Relaxed structures: amorphous Al80Zn20 oxide

A learned potential made each cell by melting and quenching, and DFT then relaxed it at 0 K.

A cell of the glass, with its volume free (Al34O59Zn8), relaxed in r2SCAN+rVV10:
101
Lattice="10.3846 0 0 0 10.3846 0 0 0 10.3846" pbc="T T T"
Al 1.083 2.241 0.12
O 7.393 5.511 0.184
O 4.599 7.006 0.329
O 8.38 2.792 0.388
O 3.303 4.213 0.373
O 2.296 0.936 0.486
O 1.784 7.435 0.609
O 7.031 8.254 0.698
Zn 0.982 5.459 0.821
Al 6.258 6.726 0.892
Al 5.235 1.793 1.134
Al 7.413 3.949 1.146
O 6.35 0.47 1.325
O 5.705 3.463 1.273
O 0.808 3.467 1.372
Al 0.416 8.171 1.422
Al 3.301 7.478 1.455
Al 4.291 4.664 1.731
Al 2.512 0.21 2.112
O 10.092 6.677 2.064
O 5.662 5.76 2.264
O 3.466 9.045 2.291
O 0.858 9.682 2.33
O 4.117 1.22 2.389
O 3.124 6.047 2.41
O 8.315 4.331 2.715
Al 7.031 0.389 2.891
Al 0.77 2.968 3.067
Al 8.923 5.966 3.132
O 8.569 9.912 3.087
O 3.71 3.908 3.225
O 1.864 1.548 3.259
O 7.527 7.011 3.291
Al 10.173 0.135 3.515
O 6.911 1.994 3.474
O 9.773 1.95 3.538
Al 3.492 2.271 3.609
Al 8.28 2.905 3.846
Al 6.043 6.256 3.9
Al 2.701 5.328 3.972
Zn 4.338 9.116 4.047
O 1.141 4.324 4.116
O 6.155 9.924 4.233
Zn 7.884 8.596 4.311
O 1.669 6.733 4.593
O 4.927 7.376 4.678
O 9.275 5.738 4.865
O 0.144 9.817 5.119
O 6.345 5.086 5.167
O 3.606 2.297 5.304
Al 0.565 5.593 5.425
O 8.315 3.35 5.552
O 3.555 5.217 5.566
Zn 1.653 8.374 5.649
O 3.191 9.903 5.556
Al 6.454 0.3 5.812
Al 7.954 5.066 5.898
O 8.174 0.668 6.044
Zn 4.804 3.763 5.967
O 7.787 7.782 6.017
Al 2.761 1.118 6.198
Al 4.25 6.677 6.186
O 5.975 1.912 6.4
Al 9.92 0.471 6.486
O 1.079 1.53 6.496
O 0.49 6.957 6.846
Al 7.771 2.303 6.895
O 0.663 4.488 6.886
O 5.802 9.431 6.932
O 3.216 7.876 6.992
Zn 9.365 8.027 7.041
Al 6.663 7.874 7.343
Al 4.004 9.438 7.318
Al 0.564 2.877 7.529
O 8.084 5.083 7.594
O 5.397 6.718 7.552
O 3.803 0.891 7.655
O 9.377 2.108 7.762
O 9.859 9.692 7.78
O 4.396 3.571 7.978
Al 0.885 5.81 8.116
Al 5.278 2.065 8.196
O 7.017 2.282 8.527
O 2.537 5.706 8.622
O 7.945 7.566 8.663
O 1.957 9.894 8.67
Zn 3.838 7.171 8.927
O 1.635 3.008 8.962
Al 3.139 4.11 9.062
Al 8.397 5.787 9.112
O 4.351 9.261 9.181
Al 0.358 9.959 9.262
Al 3.278 0.37 9.428
Al 8.441 1.624 9.501
O 10.147 5.689 9.47
O 7.747 10.332 9.452
O 4.7 1.455 9.854
O 10.215 1.122 9.96
Al 8.259 8.773 9.972
Zn 5.922 9.769 10.191
O 9.949 8.786 10.382

A cell of the glass, with its volume free (Al34O60Zn9), relaxed in r2SCAN+rVV10:
103
Lattice="10.7837 0 0 0 10.7837 0 0 0 10.7837" pbc="T T T"
O 6.742 3.292 0.267
O 5.617 6.512 0.285
O 7.464 0.922 0.372
O 3.056 10.741 0.385
O 10.206 8.149 0.485
Al 7.069 9.977 0.455
Al 4.054 5.833 0.732
Zn 1.099 7.123 0.949
Al 2.884 1.606 1.026
O 3.033 7.13 1.321
Al 8.934 7.071 1.299
O 7.598 8.457 1.344
Al 7.702 2.373 1.518
Al 6.301 7.213 1.691
O 1.318 1.356 1.811
O 4.349 4.624 1.909
O 6.013 10.363 1.933
O 9.36 2.468 1.974
Zn 1.81 10.258 2.032
O 4.104 1.808 2.3
O 7.565 6.2 2.314
O 10.379 6.536 2.288
O 1.383 8.489 2.629
Al 0.115 2.303 2.681
Al 4.962 3.334 2.845
Al 3.244 8.091 2.825
O 6.635 2.667 2.888
Al 4.775 0.28 2.975
O 5.29 7.746 3.026
O 3.506 9.844 3.074
Zn 6.884 9.293 3.199
O 0.824 3.869 3.361
Al 10.692 5.336 3.514
Al 10.723 7.997 3.572
Al 7.978 6.281 3.999
O 8.91 7.796 3.969
O 9.105 4.964 4.088
O 0.302 1.699 4.343
O 3.323 6.996 4.257
O 10.443 9.608 4.303
O 5.543 0.529 4.566
O 4.864 3.536 4.613
O 0.591 6.612 4.584
Al 5.026 7.09 4.75
Zn 6.416 2.276 4.852
O 7.113 9.288 5.01
Al 1.261 3.221 5.069
O 6.584 6.316 5.053
Al 10.643 0.297 5.22
Al 8.848 9.202 5.23
Al 2.134 6.426 5.4
Zn 9.018 3.813 5.512
O 2.663 2.275 5.625
O 2.301 4.703 5.573
O 9.065 0.117 5.926
Al 5.671 10.035 5.859
Al 3.824 3.837 6
O 4.968 8.28 6.057
O 10.739 3.51 6.239
O 7.592 2.878 6.268
O 3.874 10.381 6.332
Al 2.679 0.791 6.49
O 1.083 10.717 6.45
O 4.677 5.582 6.558
O 9.51 8.221 6.55
O 2.183 7.692 6.657
O 8.208 5.429 6.831
Al 6.416 6.007 6.892
Al 3.569 8.76 7.057
Zn 0.536 8.45 7.166
Zn 8.088 0.953 7.329
O 6.545 10.34 7.398
Al 8.734 6.985 7.471
O 4.104 3.212 7.684
O 7.048 7.502 7.831
Al 7.744 3.783 7.904
Al 10.729 3.177 7.962
Al 0.709 0.324 8.216
O 10.282 1.521 8.231
O 2.372 0.995 8.278
O 1.476 3.695 8.534
O 6.433 4.891 8.474
Zn 4.445 5 8.459
O 7.407 2.198 8.624
Al 6.792 9.109 8.616
O 9.416 4.144 8.715
O 3.588 9.117 8.72
O 9.921 7.013 8.776
O 0.291 9.534 8.807
Al 3.399 2.247 8.959
O 4.794 1.269 9.636
O 8.239 9.37 9.63
Al 9.837 8.656 9.668
Al 9.926 5.491 9.762
Al 4.17 10.269 9.871
Al 6.46 1.875 10.009
Al 1.941 4.357 10.032
O 3.375 5.358 9.962
O 5.798 9.546 10.063
Zn 6.861 5.107 10.489
O 2.757 2.829 10.563
O 0.654 5.354 10.658
O 8.598 5.916 10.777

A cell of the glass, with its volume free (Al34O59Zn8), relaxed in r2SCAN+rVV10:
101
Lattice="10.4934 0 0 0 10.4934 0 0 0 10.4934" pbc="T T T"
O 3.152 4.837 0.021
O 0.585 10.169 0.165
Al 9.65 0.557 0.404
O 1.935 2.481 0.393
Al 4.595 5.659 0.534
O 7.148 2.155 0.742
O 4.298 2.284 0.65
O 7.098 7.031 0.705
O 9.75 2.359 0.774
Al 7.542 5.35 0.823
O 2.15 7.685 0.835
O 5.928 4.611 1.016
O 0.384 5.08 1.243
Al 0.621 3.337 1.26
Al 5.719 2.905 1.526
Zn 6.178 9.014 1.601
O 8.635 10.4 1.69
Al 3.025 2.339 1.997
O 4.133 6.235 2.15
Al 7.569 1.325 2.339
O 8.422 4.938 2.295
Al 3.089 7.691 2.337
O 5.971 0.554 2.436
O 4.237 8.979 2.398
Al 10 5.769 2.596
O 1.596 3.186 2.762
O 4.345 3.333 2.847
O 9.666 7.425 2.892
O 6.871 2.878 3.078
O 3.105 0.994 3.189
Al 9.546 10.209 3.242
O 0.772 10.301 3.249
Al 4.525 10.481 3.197
O 6.725 8.311 3.331
Al 4.334 5.028 3.43
O 8.766 1.25 3.709
Al 7.576 4.405 3.784
O 2.251 7.448 3.832
Al 8.26 7.753 4.045
O 0.145 5.074 4.133
O 5.882 4.856 4.265
Zn 0.65 8.393 4.277
Al 1.449 3.887 4.438
Al 1.795 0.652 4.473
Zn 5.462 2.786 4.482
O 2.944 4.936 4.505
O 8.166 6.01 4.622
O 9.217 9.144 4.6
Al 5.669 8.513 4.774
O 4.925 10.122 4.904
O 0.708 2.077 4.967
Al 9.398 2.031 5.113
O 4.581 7.167 5.128
O 8.644 3.625 5.15
Al 2.903 6.557 5.348
Al 9.493 5.184 5.499
Zn 6.288 6.14 5.73
O 1.313 9.836 5.719
O 7.075 8.013 5.767
O 2.976 1.374 5.885
O 5.582 2.087 6.164
O 1.244 3.963 6.299
O 1.498 7.154 6.275
Al 4.525 0.577 6.482
O 9.224 0.988 6.518
Al 1.763 2.25 6.869
Al 0.031 10.246 6.886
O 9.537 6.001 7.014
O 3.459 5.641 7.14
Zn 2.491 8.815 7.077
Al 7.889 8.606 7.22
O 6.37 5.086 7.286
O 9.685 8.733 7.327
O 4.208 9.491 7.404
O 7.089 10.098 7.579
Al 1.986 4.809 7.679
Al 0.327 7.197 7.664
O 0.973 0.964 7.811
Al 8.064 0.965 7.873
Al 5.728 2.665 7.851
Al 4.875 5.4 8.14
Zn 8.076 5.492 8.241
O 4.807 1.211 8.31
O 7.41 2.553 8.306
O 2.389 3.163 8.337
O 7.531 7.416 8.453
O 1.365 8.368 8.632
O 0.957 5.783 8.686
O 4.841 3.791 8.862
Al 4.622 10.12 9.071
O 8.911 1.004 9.398
O 5.04 6.525 9.522
Zn 1.668 1.009 9.596
Al 6.421 7.668 9.734
Al 3.417 3.201 9.844
O 8.275 4.517 9.932
O 3.093 10.144 9.921
Al 8.265 2.696 9.989
O 5.765 9.236 10.122
Al 1.797 8.99 10.209
Zn 1.557 6.008 10.487

A cell of the glass, with its volume free (Al34O60Zn9), relaxed in r2SCAN+rVV10:
103
Lattice="10.4559 0 0 0 10.4559 0 0 0 10.4559" pbc="T T T"
O 4.133 8.319 0.032
O 0.408 4.864 0.081
O 6.857 7.033 0.063
O 10.317 10.375 0.232
O 5.303 0.198 0.287
O 2.219 0.485 0.281
O 8.306 5.075 0.677
Zn 6.304 2.578 0.845
O 4.206 2.732 0.791
Zn 1.465 6.251 0.949
O 9.992 2.35 0.96
Al 9.664 4.073 1.219
O 4.832 5.497 1.173
Al 0.769 1.096 1.386
Al 6.668 5.581 1.413
O 1.446 8.16 1.356
Al 3.128 8.819 1.402
O 9.053 8.384 1.467
O 6.397 9.023 1.653
Al 5.516 0.032 2.105
O 6.62 3.963 2.169
O 2.464 5.228 2.308
Al 0.079 8.745 2.329
O 3.687 10.213 2.321
O 6.455 1.464 2.382
Al 7.623 8.237 2.541
Zn 3.48 2.676 2.6
Al 3.984 6.073 2.596
O 1.793 1.848 2.718
O 3.665 7.79 2.793
O 0.268 10.419 2.755
O 7.004 6.622 2.886
O 9.737 4.406 2.985
Zn 1.125 4.727 3.518
Al 6.474 2.846 3.58
O 10.419 7.915 3.88
Al 3.919 9.209 3.936
O 5.45 10.051 3.887
Al 1.337 0.661 3.984
O 4.707 2.971 4.036
O 4.788 5.786 4.131
O 7.967 9.03 4.182
Al 6.586 5.882 4.497
O 2.209 9.609 4.504
O 7.224 4.224 4.601
Al 9.018 4.644 4.686
O 7.212 1.56 4.779
O 2.034 3.55 4.794
Al 6.831 10.305 4.845
Al 1.336 8.131 4.987
O 8.375 6.344 5.139
O 0.218 5.047 5.343
O 2.275 6.703 5.277
Al 9.086 8.027 5.268
O 0.62 1.315 5.432
Al 3.68 3.439 5.363
O 4.343 8.34 5.443
Al 4.043 6.578 5.571
Al 0.566 3.081 5.806
O 9.239 3.193 5.852
O 5.928 6.53 6.227
Al 7.899 2.165 6.259
O 0.19 8.221 6.311
O 3.601 4.955 6.386
Al 1.65 5.354 6.359
O 3.568 2.179 6.509
O 6.126 10.098 6.517
O 8.133 8.36 6.82
Al 5.305 8.408 6.943
Zn 10.34 0.415 7.022
Zn 7.756 6.485 7.062
O 8.419 0.721 7.163
Zn 5.173 1.336 7.24
O 6.565 2.822 7.198
O 1.314 3.696 7.348
O 4.042 7.26 7.692
Zn 4.903 5.487 7.791
O 1.097 6.156 7.886
Al 7.524 9.72 7.853
Al 2.593 2.283 8.028
Al 0.361 7.833 8.101
O 1.266 1.115 8.231
O 7.881 5.189 8.408
O 6.055 8.734 8.502
O 10.14 9.487 8.48
O 3.935 1.247 8.705
Al 6.906 3.699 8.671
O 1.848 8.564 8.95
Al 1.444 4.773 9.053
O 5.365 4.388 9.216
Al 3.231 7.52 9.214
O 2.696 3.536 9.356
O 9.547 7.336 9.405
Al 1.185 10.233 9.37
O 7.806 9.868 9.703
O 7.486 2.553 9.815
Al 8.263 6.215 9.827
O 2.825 5.904 9.874
Al 9.275 8.99 10.141
Zn 8.736 1.233 10.286
Al 6.006 8.835 10.325
Al 3.877 1.131 10.406
Al 3.98 4.395 10.385

A cell of the glass, with its volume free (Al34O59Zn8), relaxed in r2SCAN+rVV10:
101
Lattice="10.2195 0 0 0 10.2195 0 0 0 10.2195" pbc="T T T"
O 6.235 7.855 0.211
O 0.73 2.388 0.31
O 3.007 9.899 0.41
Al 5.904 6.19 0.465
Zn 1.2 0.488 0.587
O 4.762 2.346 0.618
O 9.202 6.796 0.621
O 2.98 7.472 0.598
O 1.236 5.064 0.805
Al 7.443 3.625 1.057
Al 6.514 9.404 1.321
O 8.369 9.147 1.376
Al 3.504 5.956 1.467
Al 9.978 5.602 1.608
Al 1.533 3.418 1.693
O 3.275 4.184 1.841
Al 3.407 8.784 1.818
O 8.911 4.207 1.864
O 5.251 6.066 2.037
O 7.01 0.646 2.224
Al 4.093 2.576 2.236
O 0.254 0.399 2.291
O 2.387 1.992 2.401
O 5.112 8.977 2.393
O 6.356 3.418 2.532
Al 8.751 0.352 2.681
Zn 8.796 7.68 2.742
O 0.241 6.675 2.92
O 3.272 7.213 2.913
Al 1.616 0.713 3.349
O 0.697 3.837 3.277
O 2.888 9.732 3.269
O 4.753 1.544 3.491
Al 5.219 7.139 3.472
O 7.033 7.475 3.502
Al 6.575 1.751 3.573
O 8.461 1.958 3.611
Al 9.176 3.564 3.648
Al 1.745 6.995 3.783
Al 6.428 4.453 4.002
O 8.874 9.291 4.016
Al 4.544 10.037 4.149
O 8.118 4.936 4.217
O 2.361 5.508 4.417
O 5.147 5.542 4.522
O 6.419 0.197 4.708
Al 7.133 8.755 4.742
O 0.876 0.68 4.931
O 5.117 8.268 4.899
Al 1.195 4.348 4.998
O 1.225 8.049 5.045
O 6.393 3.063 5.162
Al 10.186 9.36 5.323
O 9.977 3.307 5.495
Al 3.73 5.198 5.602
Zn 8.272 6.254 5.636
O 3.83 10.055 5.847
O 2.621 3.713 5.935
O 7.953 8.044 6.124
O 0.323 5.613 6.227
O 9.038 0.397 6.286
Zn 7.073 1.105 6.272
Al 0.063 1.679 6.309
O 3.197 6.785 6.461
Al 4.18 8.351 6.495
Al 1.236 7.199 6.748
Al 6.378 3.746 6.859
O 4.822 4.585 7.039
O 7.792 4.862 7.037
O 0.118 8.621 7.045
Al 9.5 4.272 7.126
Al 2.953 0.4 7.225
O 1.608 1.523 7.21
Al 2.736 2.905 7.48
Al 8.702 9.247 7.493
O 6.974 9.935 7.696
O 6.707 2.3 7.785
O 9.639 2.615 7.78
O 5.297 7.793 7.783
O 2.94 9.046 7.966
O 3.888 1.673 8.082
Zn 4.276 6.16 8.128
O 1.648 6.826 8.546
O 2.438 4.059 8.74
O 9.861 4.933 8.747
O 8.213 8.028 8.802
Al 6.413 8.648 8.819
Al 7.243 1.1 9.011
O 8.971 0.361 9.086
Zn 8.333 6.003 9.141
Al 1.257 5.263 9.253
Al 9.586 2.068 9.446
Al 2.212 8.341 9.462
Zn 4.308 0.806 9.806
Zn 4.019 3.714 9.845
O 6.122 10.213 9.932
O 4.384 5.592 9.951
O 0.675 8.98 10.02
O 7.966 2.353 10.188
O 7.021 4.975 10.203
Al 9.253 8.493 10.217

A cell of the glass, with its volume free (Al34O60Zn9), relaxed in r2SCAN+rVV10:
103
Lattice="10.4431 0 0 0 10.4431 0 0 0 10.4431" pbc="T T T"
Al 2.777 7.767 0.14
Zn 7.735 0.802 0.168
O 0.413 3.774 0.249
O 4.195 6.365 0.302
O 3.582 9.331 0.626
Al 0.032 1.994 0.732
Al 7.243 3.861 0.655
Al 7.244 8.428 0.836
O 6.351 9.931 0.767
O 9.693 6.291 0.873
Al 4.764 0.185 0.975
O 1.668 1.262 1.24
Al 0.202 7.844 1.228
O 8.899 8.756 1.278
O 1.849 7.007 1.423
O 9.085 1.102 1.557
O 5.762 4.387 1.557
Al 10.062 4.667 1.657
Al 5.193 6.107 1.717
O 8.489 3.763 1.856
O 6.534 7.232 1.916
Zn 2.067 9.856 1.93
O 2.962 3.809 2.117
O 4.664 1.502 2.182
Al 4.625 3.312 2.432
Al 1.885 2.511 2.547
O 0.208 2.89 2.453
O 0.451 9.089 2.552
Al 9.334 10.004 2.611
Zn 2.245 5.81 2.898
O 0.227 5.443 3.103
Al 9.047 2.382 3.202
O 3.617 9.791 3.244
O 4.389 6.093 3.271
O 7.673 9.629 3.434
Zn 7.448 7.751 3.569
Al 3.988 1.035 3.789
O 7.448 1.937 3.913
O 9.866 0.74 3.954
O 2.221 1.483 3.959
O 4.431 2.975 4.163
O 1.962 7.236 4.256
Al 2.976 8.655 4.384
Al 6.969 0.389 4.481
O 9.382 3.497 4.616
Al 0.172 4.702 4.681
Al 5.036 6.467 4.86
O 6.861 6.494 4.888
O 5.253 0.639 4.997
Al 0.867 0.713 4.957
O 1.831 4.349 4.983
O 9.338 8.108 5.069
Al 0.67 7.884 5.244
O 1.578 9.526 5.166
Al 3.411 3.883 5.32
O 4.286 8.003 5.426
Zn 7.958 2.921 5.68
O 10.056 5.88 5.923
O 4.446 5.2 5.953
Al 8.299 6.422 6.046
Al 5.131 2 6.141
O 7.503 10.406 6.146
O 6.181 3.352 6.207
O 3.45 2.432 6.385
Al 8.705 9.127 6.357
O 0.689 1.532 6.528
O 1.329 7.506 6.905
Zn 3.241 7.801 7.003
O 7.693 5.113 7.139
O 7.775 7.81 7.059
Al 5.811 4.775 7.197
O 9.967 9.821 7.291
Al 2.209 1.655 7.366
O 8.608 2.423 7.52
Al 0.615 5.998 7.59
Al 6.756 0.16 7.782
O 5.571 1.428 7.764
O 2.512 0.035 8.047
Al 9.628 1.017 8.012
O 5.42 6.386 7.973
Al 8.721 4.035 8.147
O 0.006 4.357 8.052
O 5.758 9.233 8.211
Al 6.527 7.686 8.28
Zn 0.537 8.716 8.48
O 2.222 5.42 8.64
O 9.9 6.878 8.593
O 4.911 4.114 8.704
O 8.113 0.228 8.83
O 2.31 2.645 8.806
O 3.386 7.71 8.872
Zn 4.04 9.705 8.886
Al 4 5.84 9.036
Al 5.199 2.421 9.22
Al 1.308 3.98 9.194
O 0.029 1.338 9.528
O 8.1 4.701 9.726
Zn 2.143 0.918 9.824
Al 8.807 6.368 9.826
O 7.386 7.45 9.798
O 4.275 1.143 10.014
O 6.64 2.446 10.279
O 1.105 8.654 10.265
